Relaxed structures: Pnnm NiSb2(010) on R-3m MgAl2Se4(0001)

4 cells of NiSb2(010) on 6 of MgAl2Se4(0001), with [001] along [1-210]; the film is strained by +0.7% and −2.7% in the plane and +1.1% along its normal. The learned potential PET-MAD placed the film on the substrate, for up to three pairs of terminations. DFT then relaxed up to 6 Å on each side of the interface, with the rest of the substrate held and the rest of the film rigid, and the same atoms of each slab alone.

The interface (24 Al, 12 Mg, 16 Ni, 32 Sb and 48 Se atoms), relaxed in r2SCAN+rVV10:
132
Lattice="3.8742 0 0 0 20.1307 0 0 0 50.4" pbc="T T F"
Se 1.94 1.104 6.627
Se 0.003 4.459 6.627
Se 1.94 7.814 6.627
Se 0.003 11.169 6.627
Se 1.94 14.524 6.627
Se 0.003 17.88 6.627
Al 0.003 2.222 7.687
Al 1.94 5.577 7.687
Al 0.003 8.932 7.687
Al 1.94 12.288 7.687
Al 0.003 15.643 7.687
Al 1.94 18.998 7.687
Se 0.001 2.236 9.97
Se 1.938 5.591 9.97
Se 0.001 8.946 9.97
Se 1.938 12.301 9.97
Se 0.001 15.656 9.97
Se 1.938 19.012 9.97
Mg 1.937 1.118 11.404
Mg 0 4.473 11.404
Mg 1.937 7.829 11.404
Mg 0 11.184 11.404
Mg 1.937 14.539 11.404
Mg 0 17.894 11.404
Se 0 0 12.837
Se 1.937 3.355 12.837
Se 0 6.71 12.837
Se 1.937 10.065 12.837
Se 0 13.421 12.837
Se 1.937 16.776 12.837
Al 0 0 15.121
Al 1.937 3.355 15.121
Al 0 6.71 15.121
Al 1.937 10.065 15.121
Al 0 13.421 15.121
Al 1.937 16.776 15.121
Se 1.937 1.118 16.173
Se 0 4.473 16.173
Se 1.937 7.829 16.173
Se 0 11.184 16.173
Se 1.937 14.539 16.173
Se 0 17.894 16.173
Se 0 0 19.492
Se 1.937 3.355 19.492
Se 0 6.71 19.492
Se 1.937 10.065 19.492
Se 0 13.421 19.492
Se 1.937 16.776 19.492
Al 1.937 1.118 20.544
Al 0 4.473 20.544
Al 1.937 7.829 20.544
Al 0 11.184 20.544
Al 1.937 14.539 20.544
Al 0 17.894 20.544
Se 1.937 1.118 22.829
Se 0 4.473 22.829
Se 1.937 7.829 22.829
Se 0 11.184 22.829
Se 1.937 14.539 22.829
Se 0 17.894 22.829
Mg 0 0 24.261
Mg 1.937 3.355 24.261
Mg 0 6.71 24.261
Mg 1.937 10.065 24.261
Mg 0 13.421 24.261
Mg 1.937 16.776 24.261
Se 0.001 2.24 25.688
Se 1.938 5.592 25.717
Se 3.868 8.941 25.676
Se 1.937 12.307 25.689
Se 3.874 15.656 25.713
Se 1.943 19.01 25.681
Al 0.011 2.242 27.972
Al 1.948 5.59 28.007
Al 3.856 8.931 27.957
Al 1.931 12.32 27.972
Al 3.867 15.664 28.002
Al 1.958 19.024 27.964
Se 0.027 0.006 29.01
Se 1.946 3.341 29.047
Se 1.913 10.064 28.977
Se 1.931 16.801 29.046
Se 0.01 6.721 29.061
Se 3.87 13.417 29.055
Sb 2.449 5.162 32.349
Sb 2.417 0.121 32.384
Sb 2.486 15.212 32.383
Sb 2.526 10.192 32.451
Ni 0.512 4.032 33.457
Ni 0.58 9.042 33.504
Ni 0.549 14.096 33.489
Ni 0.487 19.119 33.478
Sb 2.45 2.532 34.033
Sb 2.429 17.614 34.045
Sb 2.511 7.528 34.055
Sb 2.486 12.609 34.08
Sb 0.517 0.209 35.606
Sb 0.539 5.226 35.605
Sb 0.544 10.267 35.627
Sb 0.523 15.309 35.62
Ni 2.458 1.587 36.538
Ni 2.476 6.606 36.537
Ni 2.478 11.655 36.548
Ni 2.461 16.688 36.54
Sb 0.523 2.995 37.422
Sb 0.537 8.019 37.422
Sb 0.538 13.066 37.426
Sb 0.525 18.103 37.417
Sb 2.468 0.475 38.796
Sb 2.468 5.508 38.796
Sb 2.468 10.54 38.796
Sb 2.468 15.573 38.796
Ni 0.53 4.107 39.686
Ni 0.53 9.139 39.686
Ni 0.53 14.172 39.686
Ni 0.53 19.205 39.686
Sb 2.467 2.716 40.553
Sb 2.467 7.749 40.553
Sb 2.467 12.781 40.553
Sb 2.467 17.814 40.553
Sb 0.532 0.028 42.138
Sb 0.532 5.061 42.138
Sb 0.532 10.094 42.138
Sb 0.532 15.127 42.138
Ni 2.467 1.56 42.698
Ni 2.467 6.593 42.698
Ni 2.467 11.625 42.698
Ni 2.467 16.658 42.698
Sb 0.528 2.706 43.827
Sb 0.528 7.739 43.827
Sb 0.528 12.772 43.827
Sb 0.528 17.804 43.827

The strained slab of Pnnm NiSb2(010) alone (16 Ni and 32 Sb atoms), relaxed in r2SCAN+rVV10:
48
Lattice="3.8742 0 0 0 20.1307 0 0 0 25.6" pbc="T T F"
Sb 2.47 0.116 7.069
Sb 2.47 5.149 7.069
Sb 2.47 10.181 7.069
Sb 2.47 15.214 7.069
Ni 0.533 4.008 8.173
Ni 0.533 9.041 8.173
Ni 0.533 14.073 8.173
Ni 0.533 19.106 8.173
Sb 2.47 2.501 8.745
Sb 2.47 7.534 8.745
Sb 2.47 12.566 8.745
Sb 2.47 17.599 8.745
Sb 0.533 0.189 10.306
Sb 0.533 5.221 10.306
Sb 0.533 10.254 10.306
Sb 0.533 15.287 10.306
Ni 2.47 1.567 11.233
Ni 2.47 6.6 11.233
Ni 2.47 11.633 11.233
Ni 2.47 16.665 11.233
Sb 0.533 2.98 12.114
Sb 0.533 8.013 12.115
Sb 0.533 13.046 12.114
Sb 0.533 18.078 12.114
Sb 2.47 0.455 13.489
Sb 2.47 5.488 13.489
Sb 2.47 10.52 13.489
Sb 2.47 15.553 13.489
Ni 0.532 4.087 14.379
Ni 0.532 9.12 14.379
Ni 0.532 14.152 14.379
Ni 0.532 19.185 14.379
Sb 2.47 2.696 15.245
Sb 2.47 7.729 15.245
Sb 2.47 12.762 15.245
Sb 2.47 17.794 15.245
Sb 0.534 0.009 16.83
Sb 0.534 5.041 16.83
Sb 0.534 10.074 16.83
Sb 0.534 15.107 16.83
Ni 2.469 1.54 17.391
Ni 2.469 6.573 17.391
Ni 2.469 11.605 17.391
Ni 2.469 16.638 17.391
Sb 0.53 2.686 18.52
Sb 0.53 7.719 18.52
Sb 0.53 12.752 18.52
Sb 0.53 17.785 18.52
